Relaxed structures: P21/m HfTe3(001) on F-43m AlAs(100)

4 cells of HfTe3(001) on 6 of AlAs(100), with [010] along [01-1]; the film is strained by +2.0% and +1.8% in the plane and −0.8% along its normal. The learned potential PET-MAD placed the film on the substrate, for up to three pairs of terminations. DFT then relaxed up to 6 Å on each side of the interface, with the rest of the substrate held and the rest of the film rigid, and the same atoms of each slab alone.

The interface (42 Al, 42 As, 16 Hf and 48 Te atoms), relaxed in r2SCAN+rVV10:
148
Lattice="0 8.0146 0 -12.0219 -4.0073 0 0 0 50.4" pbc="T T F"
As -6.01 -0.279 6.805
As -10.018 0.286 6.807
As -2.003 0.286 6.807
As -10.017 3.728 6.805
As -2.002 3.728 6.805
As -6.011 4.293 6.807
Al -10.015 -2.001 6.983
Al -6.008 2.007 6.983
Al -2.001 6.014 6.983
Al -8.013 -0.002 8.276
Al -4.008 -0.003 8.276
Al -12.02 4.005 8.276
Al -8.015 4.005 8.276
Al -4.006 4.005 8.276
Al 0 4.005 8.276
As -12.007 -2.007 9.726
As -8.03 -2.006 9.726
As -8 2 9.726
As -4.022 2.002 9.726
As -3.993 6.007 9.726
As -0.015 6.009 9.726
Al -10.018 -2.004 11.139
Al -6.011 -2.004 11.139
Al -10.018 2.004 11.139
Al -6.011 2.004 11.139
Al -2.004 2.004 11.139
Al -2.004 6.011 11.139
As -10.018 0 12.556
As -6.011 0 12.556
As -2.004 0 12.556
As -10.018 4.007 12.556
As -6.011 4.007 12.556
As -2.004 4.007 12.556
Al -8.015 0 13.973
Al -4.007 0 13.973
Al 0 0 13.973
Al -8.015 4.007 13.973
Al -4.007 4.007 13.973
Al 0 4.007 13.973
As -8.015 -2.004 15.389
As -8.015 2.004 15.389
As -4.007 2.004 15.389
As 0 2.004 15.389
As -4.007 6.011 15.389
As 0 6.011 15.389
Al -10.018 -2.004 16.806
Al -6.011 -2.004 16.806
Al -10.018 2.004 16.806
Al -6.011 2.004 16.806
Al -2.004 2.004 16.806
Al -2.004 6.011 16.806
As -10.018 0 18.223
As -6.011 0 18.223
As -2.004 0 18.223
As -10.018 4.007 18.223
As -6.011 4.007 18.223
As -2.004 4.007 18.223
Al -4.009 0 19.548
Al -4.008 4.007 19.61
Al -12.009 0 19.672
Al -8.015 0.001 19.666
Al -8.026 4.008 19.699
Al 0.001 8.014 19.654
As -4.016 1.958 20.937
As -4.016 6.057 20.937
As -11.995 -2.015 21.102
As -8.039 -1.979 21.14
As -11.995 2.013 21.103
As -8.04 1.981 21.14
Al -5.931 -1.895 22.44
Al -5.932 1.899 22.44
Al -2.071 1.897 22.398
Al -2.071 6.118 22.399
Al -10.037 -2.007 22.649
Al -10.037 2.008 22.652
As -2.613 4.008 23.646
As -5.45 4.008 23.695
As -1.71 0 23.915
As -6.165 0.002 23.992
As -10.374 -0.001 24.112
As -9.761 4.009 24.107
Al -3.914 0.003 24.788
Al -7.487 4.006 25.043
Al -0.632 4.005 25.015
Te -3.91 1.988 26.918
Te -3.908 6.033 26.912
Te -7.014 -2.043 26.962
Te -7.014 2.04 26.964
Te -0.931 2.044 26.999
Te -0.933 5.972 26.994
Te -9.926 -1.989 27.136
Te -9.926 2.001 27.141
Hf -8.487 0.001 28.707
Hf -2.465 0 28.661
Hf -8.475 4.01 28.718
Hf -2.471 4.011 28.662
Te -11.493 0.005 29.834
Te -5.485 0.001 29.783
Te -11.515 4.012 29.807
Te -5.453 4.011 29.799
Te -8.466 -1.994 30.833
Te -8.464 2.007 30.832
Te -2.476 2.004 30.778
Te -2.474 6.019 30.781
Hf -11.495 -2.002 31.955
Hf -11.495 2.006 31.955
Hf -5.484 2.006 31.955
Hf -5.484 6.013 31.955
Te -10.071 -0.04 33.582
Te -4.06 -0.04 33.582
Te -6.872 0.052 33.639
Te -0.861 0.052 33.639
Te -10.071 3.967 33.582
Te -4.06 3.967 33.582
Te -6.872 4.06 33.639
Te -0.861 4.06 33.639
Te -11.33 -1.968 37.044
Te -8.533 -2.033 36.968
Te -11.33 2.04 37.044
Te -8.533 1.975 36.968
Te -5.319 2.04 37.044
Te -2.522 1.975 36.968
Te -5.319 6.047 37.044
Te -2.522 5.982 36.968
Hf -9.907 0 38.666
Hf -3.896 0 38.666
Hf -9.907 4.008 38.666
Hf -3.896 4.008 38.666
Te -6.917 0.006 39.783
Te -0.906 0.006 39.783
Te -6.917 4.013 39.783
Te -0.906 4.013 39.783
Te -9.915 -2.002 40.822
Te -9.915 2.006 40.822
Te -3.905 2.006 40.822
Te -3.905 6.013 40.822
Hf -6.922 -2.001 41.934
Hf -6.922 2.007 41.934
Hf -0.911 2.007 41.934
Hf -0.911 6.014 41.934
Te -11.524 -0.005 43.587
Te -8.307 0.014 43.611
Te -5.513 -0.005 43.587
Te -2.296 0.014 43.611
Te -11.524 4.002 43.587
Te -8.307 4.021 43.611
Te -5.513 4.002 43.587
Te -2.296 4.021 43.611

The strained slab of P21/m HfTe3(001) alone (16 Hf and 48 Te atoms), relaxed in r2SCAN+rVV10:
64
Lattice="0 8.0146 0 -12.0219 -4.0073 0 0 0 30.24" pbc="T T F"
Te -9.868 -2.001 6.825
Te -7.122 -1.997 6.817
Te -9.868 2.006 6.825
Te -7.121 2.01 6.817
Te -3.857 2.006 6.825
Te -1.11 2.01 6.817
Te -3.857 6.013 6.825
Te -1.11 6.018 6.817
Hf -8.491 0.004 8.516
Hf -2.479 0.004 8.516
Hf -8.491 4.011 8.516
Hf -2.479 4.011 8.516
Te -11.503 0.003 9.613
Te -5.492 0.003 9.613
Te -11.503 4.01 9.613
Te -5.492 4.01 9.613
Te -8.489 -1.998 10.645
Te -8.489 2.009 10.645
Te -2.478 2.009 10.645
Te -2.478 6.016 10.645
Hf -11.503 -2.003 11.761
Hf -11.503 2.005 11.761
Hf -5.492 2.005 11.761
Hf -5.492 6.012 11.761
Te -10.079 -0.041 13.388
Te -4.068 -0.042 13.388
Te -6.881 0.051 13.445
Te -0.87 0.051 13.445
Te -10.079 3.966 13.388
Te -4.068 3.966 13.388
Te -6.881 4.059 13.445
Te -0.87 4.059 13.445
Te -8.541 -2.034 16.774
Te -8.541 1.974 16.774
Te -2.531 1.974 16.774
Te -2.531 5.981 16.774
Te -11.338 -1.969 16.85
Te -11.338 2.039 16.85
Te -5.327 2.039 16.85
Te -5.327 6.046 16.85
Hf -9.916 -0.001 18.473
Hf -3.905 -0.001 18.473
Hf -9.916 4.007 18.473
Hf -3.905 4.007 18.473
Te -6.926 0.005 19.589
Te -0.915 0.005 19.589
Te -6.926 4.012 19.589
Te -0.915 4.012 19.589
Te -9.924 -2.003 20.628
Te -9.924 2.005 20.628
Te -3.913 2.005 20.628
Te -3.913 6.012 20.628
Hf -6.931 -2.002 21.74
Hf -6.931 2.006 21.74
Hf -0.92 2.006 21.74
Hf -0.92 6.013 21.74
Te -11.532 -0.006 23.393
Te -8.316 0.013 23.417
Te -5.522 -0.006 23.393
Te -2.305 0.013 23.417
Te -11.532 4.001 23.393
Te -8.316 4.021 23.417
Te -5.522 4.001 23.393
Te -2.305 4.021 23.417

The interface (42 Al, 42 As, 16 Hf and 48 Te atoms), relaxed in r2SCAN+rVV10:
148
Lattice="0 8.0146 0 -12.0219 -4.0073 0 0 0 51.84" pbc="T T F"
As -6.008 -0.023 6.593
As -10.015 3.984 6.593
As -2.001 3.984 6.593
Al -7.49 -0.001 8.386
Al -4.533 0.002 8.39
Al -11.498 4.006 8.386
Al -8.54 4.009 8.39
Al -3.483 4.006 8.386
Al -0.526 4.009 8.39
As -12.018 -2.002 9.702
As -8.015 -2.003 9.704
As -8.011 2.005 9.702
As -4.007 2.004 9.704
As -4.003 6.012 9.702
As 0 6.012 9.704
Al -10.018 -1.98 11.133
Al -10.017 1.98 11.131
Al -6.011 2.028 11.133
Al -2.003 1.98 11.131
Al -6.01 5.987 11.131
Al -2.004 6.035 11.133
As -10.018 0 12.542
As -6.011 0 12.542
As -2.004 0 12.542
As -10.018 4.007 12.542
As -6.011 4.007 12.542
As -2.004 4.007 12.542
Al -8.015 0 13.959
Al -4.007 0 13.959
Al 0 0 13.959
Al -8.015 4.007 13.959
Al -4.007 4.007 13.959
Al 0 4.007 13.959
As -8.015 -2.004 15.376
As -8.015 2.004 15.376
As -4.007 2.004 15.376
As 0 2.004 15.376
As -4.007 6.011 15.376
As 0 6.011 15.376
Al -10.018 -2.004 16.793
Al -6.011 -2.004 16.793
Al -10.018 2.004 16.793
Al -6.011 2.004 16.793
Al -2.004 2.004 16.793
Al -2.004 6.011 16.793
As -10.018 0 18.21
As -6.011 0 18.21
As -2.004 0 18.21
As -10.018 4.007 18.21
As -6.011 4.007 18.21
As -2.004 4.007 18.21
Al -8.015 0 19.626
Al -4.007 0 19.626
Al 0 0 19.626
Al -8.015 4.007 19.626
Al -4.007 4.007 19.626
Al 0 4.007 19.626
As -7.971 1.996 20.979
As -0.013 1.984 21.036
As -4.001 6.021 21.048
As -0.05 6.027 21.042
As -7.959 -1.998 21.062
As -4.052 1.995 21.066
Al -9.988 2.03 22.301
Al -10.003 -2.054 22.426
Al -5.946 -1.981 22.545
Al -6.074 1.943 22.523
Al -2.029 1.989 22.456
Al -2.037 6.037 22.508
As -10.004 0.07 23.661
As -9.931 3.893 23.85
As -6.095 3.974 23.856
As -2.114 4.01 23.89
As -2.087 0.011 24.013
As -6.015 -0.007 24.056
Al -11.996 -0.409 24.893
Al -11.947 -3.478 24.966
Al -8.208 -0.678 25.186
Al -8.025 4.798 25.185
Al -4.141 3.442 25.264
Al -4.044 0.818 25.383
As -11.144 -1.893 26.479
As -4.458 5.447 26.625
As -8.492 1.154 26.79
Te -6.94 4.794 27.743
Te -3.555 0.48 28.444
Te -0.971 4.4 28.612
Te -0.768 0.346 28.735
Te -6.743 0.676 28.699
Te -9.928 0.314 28.871
Te -9.63 4.221 28.913
Te -3.818 4.501 28.955
Hf -8.181 -1.638 30.189
Hf -2.175 2.35 30.327
Hf -2.229 6.462 30.384
Hf -8.327 2.292 30.531
Te -5.347 -1.556 31.428
Te -11.367 -1.593 31.469
Te -11.37 2.398 31.52
Te -5.373 2.421 31.457
Te -8.396 0.282 32.507
Te -2.359 0.421 32.493
Te -2.365 4.398 32.454
Te -8.276 4.461 32.455
Hf -11.401 -3.604 33.621
Hf -11.401 0.403 33.621
Hf -5.39 0.403 33.621
Hf -5.39 4.411 33.621
Te -9.977 -1.643 35.248
Te -9.977 2.364 35.248
Te -3.966 2.364 35.248
Te -3.966 6.372 35.248
Te -6.779 -1.55 35.305
Te -6.779 2.457 35.305
Te -0.768 2.457 35.305
Te -0.768 6.465 35.305
Te -8.439 0.372 38.634
Te -2.429 0.372 38.634
Te -8.439 4.38 38.634
Te -2.429 4.38 38.634
Te -11.236 -3.57 38.71
Te -11.236 0.437 38.71
Te -5.225 0.437 38.71
Te -5.225 4.445 38.71
Hf -9.814 -1.602 40.333
Hf -9.814 2.405 40.333
Hf -3.803 2.405 40.333
Hf -3.803 6.413 40.333
Te -6.824 -1.596 41.449
Te -6.824 2.411 41.449
Te -0.813 2.411 41.449
Te -0.813 6.418 41.449
Te -9.822 0.403 42.488
Te -3.811 0.403 42.488
Te -9.822 4.41 42.488
Te -3.811 4.41 42.488
Hf -6.829 0.404 43.6
Hf -0.818 0.404 43.6
Hf -6.829 4.412 43.6
Hf -0.818 4.412 43.6
Te -11.43 -1.608 45.253
Te -8.214 -1.588 45.277
Te -5.419 -1.608 45.253
Te -11.43 2.4 45.253
Te -8.214 2.419 45.277
Te -5.419 2.4 45.253
Te -2.203 2.419 45.277
Te -2.203 6.426 45.277
